Relaxed structures from a DFT study of interstitial N in Ta2O5 (C2/c)

They can include metastable forms and reference structures, such as a clean host or a free molecule. Learned potentials proposed many of the starting structures, and made any amorphous part.

A periodic cell (NO50Ta20, charge -3), relaxed in r2SCAN:
71
Lattice="6.4114 -7.3006 0.0282 -7.7548 -2.4335 5.341 -5.068 -7.3006 -5.3974" pbc="T T T"
Ta -0.592 -13.469 -4.194
O -5.265 -6.763 -4.087
Ta -3.632 -10.98 -3.937
O -1.826 -10.084 -3.37
O -1.758 -14.93 -3.345
O -4.353 -9.414 -2.881
O 2.172 -11.889 -2.829
O -0.641 -12.359 -2.705
O -0.791 -7.543 -2.571
O -7.273 -9.924 -2.537
O -3.394 -11.713 -2.03
O 3.072 -9.392 -1.957
O -3.267 -6.957 -1.981
O -6.031 -12.632 -1.395
Ta -1.519 -11.235 -1.361
Ta -1.478 -6.053 -1.364
Ta 2.052 -10.953 -1.253
O 0.261 -10.344 -1.329
Ta -4.32 -8.467 -1.315
Ta -7.999 -8.349 -1.326
O -6.124 -7.804 -1.319
O 0.333 -5.402 -1.272
Ta -4.184 -13.477 -1.157
Ta 2.131 -6.042 -1.193
O -1.993 -13.351 -1.004
O -8.876 -11.856 -0.736
O -2.493 -9.445 -0.68
O 3.952 -6.979 -0.657
O -2.492 -4.54 -0.596
O -5.456 -14.754 -0.24
O -4.982 -5.179 -0.157
O -5.001 -9.977 -0.135
N -9.544 -7.644 -0.079
O 1.444 -7.605 -0.127
O 1.418 -2.716 -0.137
O -7.952 -14.34 0.044
O -7.798 -9.567 0.07
O -1.442 -7.083 0.183
O -1.478 -2.146 0.169
O -1.383 -11.619 0.466
O -10.373 -10.106 0.629
O -3.975 -12.457 0.699
O -3.968 -7.66 0.676
O 2.397 -5.222 0.704
O -3.987 -2.793 0.678
Ta -8.542 -6.106 1.079
Ta -8.553 -11.002 1.241
Ta -2.099 -8.63 1.199
Ta -11.113 -8.331 1.197
O -6.778 -6.825 1.278
Ta -2.138 -3.603 1.327
O -6.771 -11.72 1.354
Ta -5.036 -10.922 1.43
O -0.302 -9.209 1.406
Ta -4.98 -6.142 1.421
O -0.368 -4.334 1.364
Ta 1.487 -8.519 1.46
O -3.18 -10.09 2.035
O -3.152 -5.209 2.016
O -9.528 -7.532 2.231
O -5.658 -4.632 2.523
O -5.686 -9.461 2.557
O 0.84 -7.03 2.602
O -2.159 -7.582 2.76
O -8.572 -5.19 2.807
O -4.667 -6.978 3.327
O -4.635 -2.126 3.349
Ta -2.769 -11.04 3.88
Ta -2.677 -6.055 3.887
O -1.013 -10.268 4.008
Ta -5.641 -3.675 4.101

A periodic cell (NO50Ta20, charge -1), relaxed in r2SCAN:
71
Lattice="6.4114 -7.3006 0.0282 -7.7548 -2.4335 5.341 -5.068 -7.3006 -5.3974" pbc="T T T"
Ta -0.847 -13.384 -4.109
Ta -3.673 -10.953 -3.958
O -5.531 -6.877 -4.046
Ta -3.758 -6.147 -4.032
O -1.85 -14.927 -3.375
O -1.817 -10.096 -3.41
O -4.333 -9.459 -2.851
O 1.989 -11.928 -2.849
O -7.208 -9.955 -2.618
O -0.81 -12.421 -2.543
O -0.838 -7.71 -2.456
O -3.314 -11.818 -2.034
O 3.137 -9.39 -2.012
O -3.344 -6.968 -2.04
Ta -1.436 -6.01 -1.558
Ta -7.883 -8.505 -1.471
O -6.102 -12.644 -1.354
Ta -1.459 -10.899 -1.44
O -6.122 -7.773 -1.376
Ta -4.324 -13.363 -1.282
Ta 2.104 -10.942 -1.3
O 0.323 -10.219 -1.347
Ta -4.343 -8.466 -1.288
Ta 2.086 -6.042 -1.245
O 0.334 -5.332 -1.188
O -2.515 -14.265 -0.688
O -8.912 -11.838 -0.712
O -2.504 -9.374 -0.71
O 3.918 -6.932 -0.679
O -2.464 -4.497 -0.665
O -5.064 -14.882 -0.211
O -5.014 -9.989 -0.176
O -4.919 -5.1 -0.19
O 1.428 -7.574 -0.146
O 1.405 -2.679 -0.129
O -7.848 -9.565 0.032
O -7.885 -14.332 0.109
O -1.478 -11.85 0.118
O -1.517 -6.987 0.096
O -1.461 -2.131 0.11
O -3.983 -12.462 0.63
O -4.001 -7.646 0.648
O -10.373 -10.043 0.656
O 2.42 -5.203 0.7
O -3.98 -2.755 0.658
Ta -8.526 -10.987 1.245
Ta -2.115 -8.451 1.181
O -6.676 -6.625 1.181
Ta -8.564 -6.054 1.226
Ta -2.136 -3.646 1.211
O -6.756 -11.671 1.341
O -0.372 -9.233 1.318
Ta -4.972 -10.921 1.403
Ta 1.407 -8.536 1.418
Ta -4.95 -6.066 1.392
O -0.371 -4.361 1.362
O -8.516 -7.961 1.828
O -3.169 -10.038 1.981
N -9.877 -7.469 2.047
O -3.126 -5.168 2.02
O -5.712 -9.437 2.517
O 0.726 -7.025 2.543
O -5.643 -4.557 2.522
O -2.146 -7.545 2.799
O -8.481 -5.084 2.796
O -4.65 -6.938 3.344
O -4.658 -2.077 3.349
Ta -2.788 -10.889 3.914
Ta -2.797 -6.062 3.934
O -1.014 -10.186 4.055
Ta -5.651 -3.628 4.092

A periodic cell (NO50Ta20, charge +1), relaxed in r2SCAN:
71
Lattice="6.4114 -7.3006 0.0282 -7.7548 -2.4335 5.341 -5.068 -7.3006 -5.3974" pbc="T T T"
Ta -0.785 -13.468 -4.105
O -5.403 -6.861 -4.007
Ta -3.631 -10.957 -3.941
Ta -3.678 -6.079 -3.879
O -1.758 -14.91 -3.341
O -1.814 -10.06 -3.343
O -4.325 -9.482 -2.834
O -0.743 -12.377 -2.618
O 2.083 -11.966 -2.608
O -7.181 -9.969 -2.562
O -0.77 -7.521 -2.538
O -3.32 -11.864 -2.006
O 3.117 -9.365 -1.98
O -3.301 -6.962 -2.026
O -6.119 -12.557 -1.557
Ta -1.446 -10.935 -1.442
Ta -7.862 -8.499 -1.415
Ta -1.455 -6.023 -1.421
O 0.297 -10.188 -1.305
Ta -4.327 -8.506 -1.265
O -6.094 -7.771 -1.336
O 0.333 -5.336 -1.32
Ta -4.384 -13.34 -1.227
Ta 2.083 -10.877 -1.16
Ta 2.105 -6.047 -1.231
O -2.539 -14.286 -0.668
O -8.862 -11.873 -0.678
O -2.483 -9.397 -0.699
O 4.007 -6.885 -0.666
O -2.46 -4.486 -0.657
O -5.069 -15.243 -0.496
O -4.993 -10 -0.147
O 1.491 -7.513 -0.085
O -5.022 -5.079 -0.081
O 1.426 -2.683 -0.106
O -7.262 -14.363 0.016
O -1.451 -11.927 0.119
O -7.851 -9.475 0.133
O -1.46 -7.021 0.116
O -1.439 -2.101 0.143
N -5.889 -14.298 0.286
O -10.365 -10.079 0.649
O -3.97 -12.515 0.666
O -3.97 -7.63 0.661
O 2.62 -5.116 0.652
O -3.95 -2.732 0.714
Ta -2.137 -8.534 1.222
Ta -8.553 -6.09 1.212
Ta -2.073 -3.583 1.232
O -6.768 -11.677 1.336
Ta -8.558 -10.947 1.261
O -0.349 -9.235 1.323
O -6.79 -6.845 1.321
O -0.326 -4.368 1.306
Ta -5.015 -10.956 1.432
Ta -5.041 -6.119 1.416
Ta 1.387 -8.504 1.49
O -9.613 -7.623 1.946
O -3.144 -10.072 1.986
O -3.12 -5.177 1.964
O -5.647 -9.446 2.54
O 0.778 -6.989 2.554
O -5.626 -4.632 2.58
O -2.118 -7.555 2.776
O -8.548 -5.139 2.792
O -4.593 -6.947 3.363
O -4.625 -2.083 3.352
Ta -2.807 -5.955 3.747
Ta -2.796 -10.912 3.896
O -1.015 -10.248 3.98
Ta -5.658 -3.619 4.129

A periodic cell (NO50Ta20, charge +3), relaxed in r2SCAN:
71
Lattice="6.4114 -7.3006 0.0282 -7.7548 -2.4335 5.341 -5.068 -7.3006 -5.3974" pbc="T T T"
Ta -0.752 -13.41 -4.132
Ta -3.541 -10.888 -4.033
O -5.351 -6.817 -4.035
Ta -3.511 -6.542 -3.729
O -1.791 -14.925 -3.363
O -1.736 -10.094 -3.404
O 2.054 -11.855 -3.053
O -4.21 -9.348 -2.925
O -0.742 -12.431 -2.568
O -7.162 -9.999 -2.563
O -0.901 -7.534 -2.605
O -3.258 -11.765 -2.051
O 3.143 -9.441 -2.017
O -3.352 -6.932 -1.89
Ta -7.851 -8.505 -1.474
Ta -1.366 -10.934 -1.427
Ta -1.361 -6.044 -1.398
Ta -4.211 -13.189 -1.295
O -6.051 -12.684 -1.331
O 0.411 -10.236 -1.348
O -6.072 -7.819 -1.35
O 0.379 -5.338 -1.335
Ta -4.344 -8.636 -1.206
Ta 2.17 -6.038 -1.23
Ta 2.172 -10.817 -0.977
O -8.841 -11.817 -0.756
O -2.6 -14.31 -0.669
O -2.434 -9.418 -0.7
O 3.982 -6.975 -0.67
O -2.437 -4.507 -0.703
O -4.921 -5.195 -0.269
O -4.989 -10.125 -0.216
O 1.473 -2.741 -0.25
O 1.458 -7.542 -0.127
O -7.859 -14.341 0.087
O -1.43 -11.964 0.094
O -7.87 -9.455 0.106
O -1.411 -7.03 0.149
O -1.439 -2.187 0.144
O -5.208 -14.67 0.284
O -10.363 -10.157 0.526
O -3.892 -12.476 0.669
O -3.946 -7.712 0.656
O 2.494 -5.198 0.696
O -3.97 -2.753 0.69
N -5.712 -13.795 1.131
Ta -8.454 -10.99 1.184
Ta -2.075 -8.546 1.238
Ta -8.522 -6.142 1.23
O -0.308 -9.259 1.328
O -6.74 -6.838 1.272
Ta -4.96 -6.152 1.341
Ta -1.996 -3.7 1.294
O -6.717 -11.574 1.434
O -0.247 -4.367 1.404
Ta -4.918 -10.909 1.492
Ta 1.402 -8.42 1.492
O -3.099 -10.096 2.006
O -9.648 -7.68 1.975
O -3.095 -5.219 1.95
O -5.627 -4.6 2.371
O -5.597 -9.41 2.511
O 0.718 -7.021 2.633
O -2.089 -7.582 2.809
O -8.513 -5.172 2.791
O -4.611 -6.935 3.312
O -4.613 -2.097 3.318
Ta -2.713 -10.945 3.944
Ta -2.761 -6.079 3.887
Ta -5.594 -3.688 3.95
O -0.957 -10.243 4.017

A periodic cell (NO50Ta20, charge -2, atomic moments summing to 0.8 μB), relaxed in r2SCAN:
71
Lattice="6.4114 -7.3006 0.0282 -7.7548 -2.4335 5.341 -5.068 -7.3006 -5.3974" pbc="T T T"
Ta -0.67 -13.434 -4.134
Ta -3.484 -5.935 -4.077
O -5.312 -6.752 -4.017
Ta -3.631 -10.994 -3.912
O -1.772 -14.952 -3.383
O -1.815 -10.049 -3.368
O -4.337 -9.443 -2.855
O 2.116 -11.88 -2.808
O -0.728 -12.356 -2.62
O -0.78 -7.534 -2.558
O -7.244 -9.953 -2.544
O -3.32 -11.762 -2.003
O 3.101 -9.399 -1.975
O -3.284 -6.945 -1.991
O -6.031 -12.65 -1.383
Ta -1.475 -10.963 -1.402
Ta -7.989 -8.419 -1.384
O -6.128 -7.825 -1.351
Ta -1.449 -6.049 -1.379
O 0.315 -10.236 -1.323
Ta -4.337 -8.445 -1.313
O 0.346 -5.394 -1.281
Ta -4.2 -13.481 -1.192
Ta 2.09 -10.943 -1.234
Ta 2.153 -6.058 -1.206
O -1.992 -13.67 -1.035
O -8.873 -11.837 -0.719
O -2.47 -9.372 -0.701
O 3.961 -6.979 -0.651
O -2.487 -4.533 -0.61
O -5.449 -14.776 -0.205
O -4.968 -9.976 -0.142
N -9.54 -7.62 -0.145
O 1.433 -7.601 -0.135
O -4.989 -5.152 -0.142
O 1.433 -2.713 -0.106
O -7.943 -14.33 0.089
O -7.777 -9.549 0.089
O -1.454 -7.047 0.19
O -1.459 -2.173 0.15
O -1.429 -11.714 0.289
O -10.369 -10.057 0.626
O -3.961 -12.477 0.677
O -3.976 -7.65 0.681
O 2.419 -5.23 0.719
O -3.971 -2.793 0.681
Ta -8.542 -6.135 1.078
Ta -8.523 -10.962 1.23
Ta -2.123 -8.56 1.245
O -6.776 -6.829 1.291
Ta -2.123 -3.63 1.313
O -6.759 -11.71 1.35
Ta -5.006 -10.938 1.413
O -0.338 -9.23 1.375
Ta 1.453 -8.541 1.437
Ta -4.988 -6.121 1.431
O -0.353 -4.362 1.369
O -3.157 -10.086 2.014
O -3.151 -5.21 2.024
O -9.58 -7.548 2.202
O -5.679 -4.633 2.539
O -5.66 -9.469 2.552
O 0.807 -7.06 2.587
O -2.145 -7.572 2.809
O -8.555 -5.178 2.763
O -4.647 -6.97 3.343
O -4.631 -2.152 3.327
Ta -2.767 -11.031 3.883
Ta -2.703 -6.037 3.931
O -1.015 -10.253 4.025
Ta -5.657 -3.674 4.119

A periodic cell (NO50Ta20, atomic moments summing to 0.8 μB), relaxed in r2SCAN:
71
Lattice="6.4114 -7.3006 0.0282 -7.7548 -2.4335 5.341 -5.068 -7.3006 -5.3974" pbc="T T T"
N 1.131 -13.944 -4.136
Ta -0.839 -13.402 -4.123
Ta -3.637 -10.945 -3.966
Ta -3.385 -5.966 -3.979
O -5.971 -7.693 -3.84
O -1.767 -10.074 -3.392
O -1.963 -14.916 -3.301
O 2.175 -11.869 -2.829
O -4.26 -9.467 -2.816
O -7.182 -9.951 -2.611
O -0.76 -7.562 -2.552
O -0.764 -12.463 -2.536
O -3.254 -11.806 -2.032
O 3.13 -9.382 -2.008
O -3.252 -6.938 -2.015
Ta -1.416 -10.892 -1.476
Ta -7.852 -8.465 -1.474
O -6.087 -12.617 -1.363
O 0.358 -10.208 -1.376
Ta -1.411 -6.081 -1.39
Ta -4.312 -13.313 -1.327
Ta -4.274 -8.467 -1.261
O -6.066 -7.788 -1.304
Ta 2.118 -6.064 -1.265
O 0.35 -5.344 -1.317
Ta 2.131 -10.922 -1.244
O -2.454 -14.222 -0.697
O -8.883 -11.801 -0.73
O -2.43 -9.372 -0.692
O 3.944 -6.96 -0.665
O -2.457 -4.547 -0.695
O -4.927 -14.823 -0.198
O -4.945 -9.99 -0.168
O -4.969 -5.127 -0.174
O 1.43 -7.569 -0.142
O 1.429 -2.679 -0.129
O -1.459 -2.248 0.049
O -7.889 -14.292 0.117
O -1.395 -11.849 0.115
O -7.862 -9.453 0.093
O -1.405 -7.032 0.175
O -10.345 -10.061 0.636
O -3.936 -12.492 0.66
O -3.935 -7.631 0.669
O 2.446 -5.198 0.69
O -3.96 -2.77 0.664
Ta -8.507 -10.954 1.207
Ta -8.46 -6.028 1.167
O -6.743 -11.676 1.289
Ta -2.102 -8.537 1.278
O -6.723 -6.799 1.303
Ta -2.117 -3.669 1.252
Ta -4.97 -10.968 1.388
O -0.353 -9.269 1.378
Ta 1.426 -8.519 1.437
Ta -4.953 -6.082 1.405
O -0.337 -4.366 1.363
O -3.14 -10.069 1.989
O -9.413 -7.612 1.986
O -3.131 -5.201 1.986
O -5.649 -9.466 2.514
O 0.669 -7.014 2.541
O -5.645 -4.591 2.523
O -2.122 -7.56 2.838
O -8.494 -5.092 2.753
O -4.629 -6.95 3.345
O -4.643 -2.081 3.369
Ta -2.788 -10.934 3.906
Ta -2.791 -6.058 3.956
O -1.024 -10.212 4.06
Ta -5.649 -3.611 4.086

A periodic cell (NO50Ta20, charge +2, atomic moments summing to 0.8 μB), relaxed in r2SCAN:
71
Lattice="6.4114 -7.3006 0.0282 -7.7548 -2.4335 5.341 -5.068 -7.3006 -5.3974" pbc="T T T"
Ta -0.838 -13.505 -4.069
Ta -3.594 -10.906 -3.994
O -5.444 -6.926 -3.977
Ta -3.71 -6.165 -3.78
O -1.789 -10.05 -3.366
O -1.793 -14.946 -3.33
O -4.306 -9.464 -2.854
O -0.739 -12.382 -2.608
O 2.155 -11.987 -2.563
O -7.174 -9.991 -2.548
O -0.774 -7.529 -2.532
O -3.258 -11.79 -2.066
O 3.135 -9.365 -1.984
O -3.307 -6.984 -2.013
Ta -4.224 -13.258 -1.367
O -6.071 -12.644 -1.404
Ta -1.388 -10.894 -1.435
Ta -7.854 -8.525 -1.431
Ta -1.411 -6.019 -1.418
O 0.349 -10.168 -1.293
O -6.097 -7.785 -1.334
O 0.359 -5.331 -1.313
Ta -4.338 -8.55 -1.244
Ta 2.135 -6.056 -1.245
Ta 2.129 -10.873 -1.133
O -2.58 -14.29 -0.702
O -8.85 -11.844 -0.699
O -2.472 -9.393 -0.705
O 3.999 -6.902 -0.661
O -2.419 -4.479 -0.638
O -5.227 -14.956 -0.409
O -4.989 -10.042 -0.161
O 1.43 -2.67 -0.163
O 1.493 -7.529 -0.104
O -5.003 -5.084 -0.083
O -7.426 -14.421 0.036
O -1.497 -11.934 0.087
O -7.859 -9.454 0.145
O -1.455 -7.018 0.121
O -1.409 -2.09 0.134
N -6.174 -14.472 0.453
O -4.032 -12.569 0.646
O -10.393 -10.038 0.635
O -3.978 -7.643 0.664
O 2.606 -5.133 0.665
O -3.925 -2.738 0.721
Ta -8.545 -10.931 1.25
Ta -2.142 -8.515 1.224
Ta -8.59 -6.104 1.214
Ta -2.019 -3.565 1.209
O -6.776 -11.679 1.345
O -0.361 -9.252 1.313
O -6.81 -6.832 1.294
O -0.289 -4.36 1.345
Ta -5.012 -10.985 1.437
Ta 1.378 -8.54 1.449
Ta -5.063 -6.129 1.406
O -3.145 -10.073 1.981
O -9.604 -7.639 1.959
O -3.086 -5.164 1.959
O -5.64 -9.447 2.525
O 0.781 -6.992 2.511
O -5.619 -4.619 2.553
O -2.11 -7.542 2.783
O -8.541 -5.125 2.773
O -4.637 -2.067 3.343
O -4.575 -6.934 3.364
Ta -2.787 -5.907 3.692
Ta -2.77 -10.89 3.88
O -1.004 -10.197 3.983
Ta -5.651 -3.597 4.091

A periodic cell (NO50Ta20, charge +2, atomic moments summing to 0.8 μB), relaxed in r2SCAN:
71
Lattice="6.4114 -7.3006 0.0282 -7.7548 -2.4335 5.341 -5.068 -7.3006 -5.3974" pbc="T T T"
Ta -0.755 -13.404 -4.144
O -5.358 -6.8 -4.074
Ta -3.559 -10.933 -4.026
Ta -3.545 -6.394 -3.762
O -1.792 -14.925 -3.373
O -1.767 -10.091 -3.409
O 2.073 -11.852 -2.894
O -4.253 -9.443 -2.88
O -0.729 -12.418 -2.591
O -7.158 -10.007 -2.572
O -0.912 -7.541 -2.583
O -3.243 -11.812 -2.055
O 3.154 -9.467 -2.024
O -3.362 -6.937 -1.953
Ta -7.844 -8.51 -1.487
Ta -1.369 -10.943 -1.432
O -6.069 -7.816 -1.367
Ta -1.362 -6.046 -1.395
Ta -4.217 -13.24 -1.273
O -6.046 -12.659 -1.321
O 0.4 -10.212 -1.347
Ta 2.175 -6.083 -1.269
O 0.385 -5.359 -1.336
Ta -4.346 -8.645 -1.211
Ta 2.144 -10.871 -1.014
O -8.867 -11.815 -0.76
O -2.564 -14.317 -0.676
O -2.442 -9.435 -0.695
O 3.977 -6.988 -0.676
O -2.431 -4.519 -0.682
O -5 -10.102 -0.173
O -4.922 -5.206 -0.245
O 1.461 -2.718 -0.215
O 1.452 -7.553 -0.127
O -7.877 -14.35 0.055
O -1.319 -11.977 0.077
O -7.9 -9.438 0.095
O -1.426 -7.056 0.139
O -1.43 -2.189 0.129
O -5.151 -14.496 0.35
O -10.405 -10.082 0.529
O -3.741 -12.392 0.588
O -3.941 -7.709 0.651
O 2.489 -5.214 0.684
O -3.958 -2.761 0.678
Ta -8.539 -10.958 1.184
Ta -2.091 -8.571 1.246
Ta -8.484 -6.139 1.22
N -5.695 -13.621 1.285
O -0.315 -9.266 1.332
O -6.713 -6.865 1.281
Ta -2.012 -3.694 1.271
O -6.798 -11.489 1.404
Ta -4.945 -6.166 1.369
O -0.27 -4.397 1.377
Ta -4.943 -11.05 1.462
Ta 1.41 -8.455 1.476
O -3.12 -10.105 2.001
O -9.577 -7.65 1.993
O -3.102 -5.216 1.958
O -5.64 -4.612 2.393
O -5.569 -9.485 2.517
O 0.722 -7.059 2.646
O -2.089 -7.57 2.799
O -8.48 -5.161 2.777
O -4.609 -6.951 3.305
O -4.612 -2.112 3.311
Ta -2.725 -10.949 3.922
Ta -2.753 -6.066 3.891
O -0.975 -10.232 3.998
Ta -5.613 -3.683 3.963

A periodic cell (NO50Ta20, charge +2, atomic moments summing to 0.8 μB), relaxed in r2SCAN:
71
Lattice="6.4114 -7.3006 0.0282 -7.7548 -2.4335 5.341 -5.068 -7.3006 -5.3974" pbc="T T T"
Ta -0.81 -13.629 -4.496
O -5.425 -6.837 -4.166
Ta -3.593 -11.006 -3.966
Ta -3.611 -6.139 -4
O -1.759 -14.933 -3.388
O -1.726 -10.169 -3.358
O 2.035 -11.931 -2.793
O -4.233 -9.522 -2.812
O -7.167 -10.034 -2.598
O -0.551 -12.538 -2.535
O -0.804 -7.608 -2.533
N 0.492 -12.932 -2.051
O -3.153 -11.888 -2.034
O 3.149 -9.43 -2.024
O -3.324 -6.963 -2.017
Ta -7.89 -8.598 -1.485
Ta -1.535 -10.801 -1.363
O 0.316 -10.275 -1.351
O -6.116 -7.86 -1.366
Ta -1.508 -6.11 -1.429
O 0.271 -5.352 -1.406
Ta -4.297 -13.382 -1.279
O -6.056 -12.659 -1.349
Ta -4.347 -8.511 -1.267
Ta 2.005 -6.061 -1.328
Ta 2.116 -10.884 -1.189
O 3.971 -7.031 -0.805
O -2.444 -14.297 -0.716
O -8.863 -11.833 -0.701
O -2.46 -4.525 -0.702
O -2.455 -9.342 -0.649
O -4.95 -14.895 -0.187
O -4.95 -10.042 -0.187
O 1.458 -7.563 -0.163
O 1.462 -2.731 -0.122
O -4.888 -5.067 -0.038
O -1.43 -11.941 0.086
O -7.871 -9.496 0.123
O -1.425 -2.195 0.11
O -7.859 -14.347 0.153
O -1.465 -7.016 0.169
O -3.93 -12.539 0.641
O -10.379 -10.112 0.653
O -3.954 -7.676 0.676
O 2.492 -5.269 0.662
O -3.932 -2.747 0.658
Ta -8.492 -6.197 1.134
Ta -8.494 -11.007 1.238
Ta -2.079 -3.715 1.234
O -6.734 -11.708 1.318
O -0.35 -9.238 1.309
Ta -2.13 -8.508 1.319
O -6.718 -6.856 1.276
Ta -4.953 -11.001 1.387
Ta 1.406 -8.528 1.418
O -0.303 -4.401 1.353
Ta -4.946 -6.123 1.461
O -9.591 -7.662 1.935
O -3.111 -10.117 1.967
O -3.095 -5.234 2.031
O -5.658 -9.492 2.479
O 0.778 -7.036 2.536
O -5.649 -4.644 2.558
O -8.463 -5.232 2.746
O -2.102 -7.588 2.894
O -4.632 -2.109 3.324
O -4.621 -6.985 3.375
Ta -2.701 -11.101 3.829
O -0.997 -10.252 3.994
Ta -2.767 -6.059 3.977
Ta -5.641 -3.653 4.1

A periodic cell (NO50Ta20, charge +1), relaxed in r2SCAN:
71
Lattice="6.4114 -7.3006 0.0282 -7.7548 -2.4335 5.341 -5.068 -7.3006 -5.3974" pbc="T T T"
N 1.101 -13.862 -4.094
Ta -0.934 -13.37 -4.126
Ta -3.674 -10.93 -3.959
Ta -3.254 -5.955 -3.967
O -5.851 -7.627 -3.806
O -1.772 -10.077 -3.395
O -1.947 -14.932 -3.316
O 2.131 -11.945 -2.846
O -4.261 -9.466 -2.81
O -7.188 -9.962 -2.603
O -0.771 -7.554 -2.557
O -0.779 -12.474 -2.536
O -3.256 -11.813 -2.033
O 3.138 -9.416 -2.021
O -3.252 -6.939 -2.027
Ta -1.427 -10.861 -1.491
Ta -7.871 -8.48 -1.469
O 0.361 -10.223 -1.405
O -6.072 -7.79 -1.373
Ta -1.388 -6.087 -1.36
Ta -4.306 -13.328 -1.327
O -6.081 -12.641 -1.347
Ta 2.128 -10.954 -1.269
Ta -4.275 -8.462 -1.251
Ta 2.12 -6.08 -1.286
O 0.361 -5.342 -1.311
O -2.446 -14.221 -0.687
O -8.888 -11.79 -0.728
O -2.43 -9.365 -0.695
O 3.947 -6.957 -0.659
O -2.444 -4.537 -0.707
O -4.917 -14.866 -0.194
O -4.952 -9.988 -0.171
O -4.96 -5.138 -0.181
O 1.431 -7.574 -0.146
O 1.422 -2.683 -0.133
O -7.934 -14.283 0.117
O -1.371 -11.817 0.114
O -7.869 -9.451 0.104
O -1.462 -2.176 0.106
O -1.398 -7.034 0.197
O -10.365 -10.075 0.637
O -3.97 -2.783 0.642
O -3.924 -12.501 0.656
O -3.933 -7.634 0.666
O 2.421 -5.201 0.701
Ta -8.422 -5.978 1.147
Ta -8.496 -10.967 1.209
Ta -2.139 -3.659 1.25
O -6.741 -11.691 1.289
Ta -2.109 -8.539 1.295
O -6.714 -6.808 1.283
O -0.357 -4.364 1.35
Ta -4.966 -10.98 1.378
O -0.358 -9.279 1.376
Ta 1.415 -8.534 1.424
Ta -4.95 -6.083 1.408
O -3.148 -10.072 1.99
O -9.377 -7.578 2
O -3.136 -5.198 1.992
O -5.658 -9.484 2.503
O 0.685 -7.026 2.541
O -5.659 -4.593 2.518
O -8.472 -5.086 2.766
O -2.125 -7.564 2.85
O -4.632 -6.957 3.34
O -4.643 -2.087 3.365
Ta -2.789 -10.941 3.903
Ta -2.797 -6.051 3.955
O -1.036 -10.196 4.095
Ta -5.66 -3.619 4.08

A periodic cell (NO50Ta20, charge -1), relaxed in r2SCAN:
71
Lattice="6.4114 -7.3006 0.0282 -7.7548 -2.4335 5.341 -5.068 -7.3006 -5.3974" pbc="T T T"
Ta -0.777 -13.405 -4.138
N -5.214 -6.843 -4.086
Ta -3.611 -10.945 -3.956
Ta -3.549 -6.019 -3.961
O -6.171 -7.734 -3.79
O -1.765 -10.059 -3.391
O -2.014 -14.864 -3.294
O 2.172 -11.832 -2.808
O -4.273 -9.456 -2.826
O -7.182 -9.944 -2.625
O -0.729 -7.548 -2.561
O -0.738 -12.453 -2.542
O -3.252 -11.814 -2.03
O 3.123 -9.356 -2.001
O -3.22 -6.941 -1.997
Ta -1.422 -10.932 -1.464
Ta -7.816 -8.438 -1.505
O -6.092 -12.585 -1.383
O 0.345 -10.199 -1.354
Ta -1.416 -6.061 -1.422
Ta -4.334 -13.347 -1.305
Ta -4.262 -8.465 -1.265
Ta 2.12 -6.058 -1.256
O 0.357 -5.331 -1.326
Ta 2.121 -10.895 -1.236
O -6.04 -7.77 -1.239
O -2.453 -14.23 -0.701
O -8.87 -11.815 -0.734
O -2.43 -9.374 -0.695
O 3.955 -6.955 -0.675
O -2.462 -4.544 -0.687
O -4.971 -14.787 -0.189
O -4.932 -9.989 -0.171
O -4.97 -5.111 -0.161
O 1.432 -7.565 -0.15
O 1.443 -2.682 -0.124
O -1.437 -2.278 0.018
O -7.82 -14.314 0.108
O -1.412 -11.878 0.118
O -7.844 -9.447 0.052
O -1.4 -7.027 0.148
O -10.307 -10.062 0.618
O -3.938 -12.483 0.667
O -3.928 -7.621 0.675
O 2.468 -5.198 0.688
O -3.948 -2.752 0.67
Ta -8.519 -10.924 1.195
Ta -8.504 -6.085 1.183
Ta -2.101 -3.676 1.242
O -6.739 -11.657 1.275
Ta -2.098 -8.528 1.257
O -6.732 -6.789 1.322
Ta -4.972 -10.96 1.389
O -0.351 -9.265 1.366
Ta 1.427 -8.508 1.442
Ta -4.962 -6.076 1.41
O -0.322 -4.36 1.366
O -3.13 -10.061 1.985
O -9.453 -7.631 1.976
O -3.121 -5.201 1.981
O -5.639 -9.448 2.51
O 0.634 -7.016 2.541
O -5.627 -4.593 2.539
O -8.513 -5.102 2.744
O -2.112 -7.552 2.821
O -4.617 -6.946 3.352
O -4.638 -2.078 3.354
Ta -2.779 -10.934 3.899
Ta -2.777 -6.057 3.948
O -1.012 -10.224 4.025
Ta -5.633 -3.594 4.101
